Relaxed structures: CaHf3Pd12

In CaHf3Pd12, one Hf atom in 6 (site 1 of 2) was replaced by Y, Zr or W. All runs used one cell of 32 atoms, in which the atoms and the lattice relaxed.

CaHf3Pd12 (P4/mmm), relaxed in r2SCAN (our DFT code):
{"group": "P4/mmm", "cell": {"a": 4.0, "c": 16.088}, "sites": [["Ca", "1a", 0, 0, 0], ["Hf", "1b", 0, 0, 0.5], ["Hf", "2g", 0, 0, 0.2499], ["Pd", "1c", 0.5, 0.5, 0], ["Pd", "1d", 0.5, 0.5, 0.5], ["Pd", "2h", 0.5, 0.5, 0.256], ["Pd", "4i", 0, 0.5, 0.1341], ["Pd", "4i", 0, 0.5, 0.3777]]}

CaHf3Pd12 (P4/mmm), relaxed in PBEsol (our DFT code):
{"group": "P4/mmm", "cell": {"a": 3.971, "c": 15.976}, "sites": [["Ca", "1a", 0, 0, 0], ["Hf", "1b", 0, 0, 0.5], ["Hf", "2g", 0, 0, 0.2497], ["Pd", "1c", 0.5, 0.5, 0], ["Pd", "1d", 0.5, 0.5, 0.5], ["Pd", "2h", 0.5, 0.5, 0.2554], ["Pd", "4i", 0, 0.5, 0.1333], ["Pd", "4i", 0, 0.5, 0.3775]]}

CaHf3Pd12 (P4/mmm), relaxed in optPBE-vdW (VASP):
{"group": "P4/mmm", "cell": {"a": 4.041, "c": 16.258}, "sites": [["Ca", "1a", 0, 0, 0], ["Hf", "1b", 0, 0, 0.5], ["Hf", "2g", 0, 0, 0.25], ["Pd", "1c", 0.5, 0.5, 0], ["Pd", "1d", 0.5, 0.5, 0.5], ["Pd", "2h", 0.5, 0.5, 0.2564], ["Pd", "4i", 0, 0.5, 0.1346], ["Pd", "4i", 0, 0.5, 0.3779]]}

Y substituting for Hf (site 1 of 2) in CaHf3Pd12 (P4/mmm), 1 in 6, relaxed in r2SCAN (our DFT code):
{"group": "I4/mmm", "cell": {"a": 5.682, "c": 32.234}, "sites": [["Ca", "4e", 0, 0, 0.2501], ["Hf", "2b", 0, 0, 0.5], ["Hf", "4e", 0, 0, 0.1249], ["Hf", "4e", 0, 0, 0.3747], ["Pd", "4c", 0, 0.5, 0], ["Pd", "4d", 0, 0.5, 0.25], ["Pd", "8g", 0, 0.5, 0.1232], ["Pd", "16m", 0.246, 0.246, 0.437], ["Pd", "16m", 0.2496, 0.2496, 0.1833], ["Y", "2a", 0, 0, 0]]}

Y substituting for Hf (site 1 of 2) in CaHf3Pd12 (P4/mmm), 1 in 6, relaxed in PBEsol (our DFT code):
{"group": "I4/mmm", "cell": {"a": 5.639, "c": 32.0}, "sites": [["Ca", "4e", 0, 0, 0.2501], ["Hf", "2b", 0, 0, 0.5], ["Hf", "4e", 0, 0, 0.125], ["Hf", "4e", 0, 0, 0.3747], ["Pd", "4c", 0, 0.5, 0], ["Pd", "4d", 0, 0.5, 0.25], ["Pd", "8g", 0, 0.5, 0.1234], ["Pd", "16m", 0.2464, 0.2464, 0.437], ["Pd", "16m", 0.2497, 0.2497, 0.1837], ["Y", "2a", 0, 0, 0]]}

Y substituting for Hf (site 1 of 2) in CaHf3Pd12 (P4/mmm), 1 in 6, relaxed in optPBE-vdW (VASP):
{"group": "I4/mmm", "cell": {"a": 5.741, "c": 32.578}, "sites": [["Ca", "4e", 0, 0, 0.2501], ["Hf", "2b", 0, 0, 0.5], ["Hf", "4e", 0, 0, 0.1248], ["Hf", "4e", 0, 0, 0.3748], ["Pd", "4c", 0, 0.5, 0], ["Pd", "4d", 0, 0.5, 0.25], ["Pd", "8g", 0, 0.5, 0.1231], ["Pd", "16m", 0.2459, 0.2459, 0.4371], ["Pd", "16m", 0.2496, 0.2496, 0.1831], ["Y", "2a", 0, 0, 0]]}

Zr substituting for Hf (site 1 of 2) in CaHf3Pd12 (P4/mmm), 1 in 6, relaxed in r2SCAN (our DFT code):
{"group": "I4/mmm", "cell": {"a": 5.66, "c": 32.195}, "sites": [["Ca", "4e", 0, 0, 0.25], ["Hf", "2b", 0, 0, 0.5], ["Hf", "4e", 0, 0, 0.1251], ["Hf", "4e", 0, 0, 0.3747], ["Pd", "4c", 0, 0.5, 0], ["Pd", "4d", 0, 0.5, 0.25], ["Pd", "8g", 0, 0.5, 0.1222], ["Pd", "16m", 0.2495, 0.2495, 0.4386], ["Pd", "16m", 0.2499, 0.2499, 0.183], ["Zr", "2a", 0, 0, 0]]}

Zr substituting for Hf (site 1 of 2) in CaHf3Pd12 (P4/mmm), 1 in 6, relaxed in PBEsol (our DFT code):
{"group": "I4/mmm", "cell": {"a": 5.619, "c": 31.967}, "sites": [["Ca", "4e", 0, 0, 0.25], ["Hf", "2b", 0, 0, 0.5], ["Hf", "4e", 0, 0, 0.1251], ["Hf", "4e", 0, 0, 0.3746], ["Pd", "4c", 0, 0.5, 0], ["Pd", "4d", 0, 0.5, 0.25], ["Pd", "8g", 0, 0.5, 0.1224], ["Pd", "16m", 0.2496, 0.2496, 0.4386], ["Pd", "16m", 0.2499, 0.2499, 0.1834], ["Zr", "2a", 0, 0, 0]]}

Zr substituting for Hf (site 1 of 2) in CaHf3Pd12 (P4/mmm), 1 in 6, relaxed in optPBE-vdW (VASP):
{"group": "I4/mmm", "cell": {"a": 5.719, "c": 32.532}, "sites": [["Ca", "4e", 0, 0, 0.25], ["Hf", "2b", 0, 0, 0.5], ["Hf", "4e", 0, 0, 0.125], ["Hf", "4e", 0, 0, 0.3747], ["Pd", "4c", 0, 0.5, 0], ["Pd", "4d", 0, 0.5, 0.25], ["Pd", "8g", 0, 0.5, 0.122], ["Pd", "16m", 0.2494, 0.2494, 0.4387], ["Pd", "16m", 0.2499, 0.2499, 0.1828], ["Zr", "2a", 0, 0, 0]]}

W substituting for Hf (site 1 of 2) in CaHf3Pd12 (P4/mmm), 1 in 6, relaxed in r2SCAN (our DFT code):
{"group": "I4/mmm", "cell": {"a": 5.639, "c": 32.144}, "sites": [["Ca", "4e", 0, 0, 0.2499], ["Hf", "2b", 0, 0, 0.5], ["Hf", "4e", 0, 0, 0.1257], ["Hf", "4e", 0, 0, 0.3742], ["Pd", "4c", 0, 0.5, 0], ["Pd", "4d", 0, 0.5, 0.25], ["Pd", "8g", 0, 0.5, 0.1207], ["Pd", "16m", 0.2465, 0.2465, 0.0595], ["Pd", "16m", 0.2499, 0.2499, 0.3174], ["W", "2a", 0, 0, 0]]}

W substituting for Hf (site 1 of 2) in CaHf3Pd12 (P4/mmm), 1 in 6, relaxed in PBEsol (our DFT code):
{"group": "I4/mmm", "cell": {"a": 5.602, "c": 31.891}, "sites": [["Ca", "4e", 0, 0, 0.2499], ["Hf", "2b", 0, 0, 0.5], ["Hf", "4e", 0, 0, 0.1259], ["Hf", "4e", 0, 0, 0.3741], ["Pd", "4c", 0, 0.5, 0], ["Pd", "4d", 0, 0.5, 0.25], ["Pd", "8g", 0, 0.5, 0.121], ["Pd", "16m", 0.2464, 0.2464, 0.0596], ["Pd", "16m", 0.2498, 0.2498, 0.317], ["W", "2a", 0, 0, 0]]}

W substituting for Hf (site 1 of 2) in CaHf3Pd12 (P4/mmm), 1 in 6, relaxed in optPBE-vdW (VASP):
{"group": "I4/mmm", "cell": {"a": 5.699, "c": 32.483}, "sites": [["Ca", "4e", 0, 0, 0.2499], ["Hf", "2b", 0, 0, 0.5], ["Hf", "4e", 0, 0, 0.1256], ["Hf", "4e", 0, 0, 0.3743], ["Pd", "4c", 0, 0.5, 0], ["Pd", "4d", 0, 0.5, 0.25], ["Pd", "8g", 0, 0.5, 0.1206], ["Pd", "16m", 0.2468, 0.2468, 0.0595], ["Pd", "16m", 0.2499, 0.2499, 0.3176], ["W", "2a", 0, 0, 0]]}
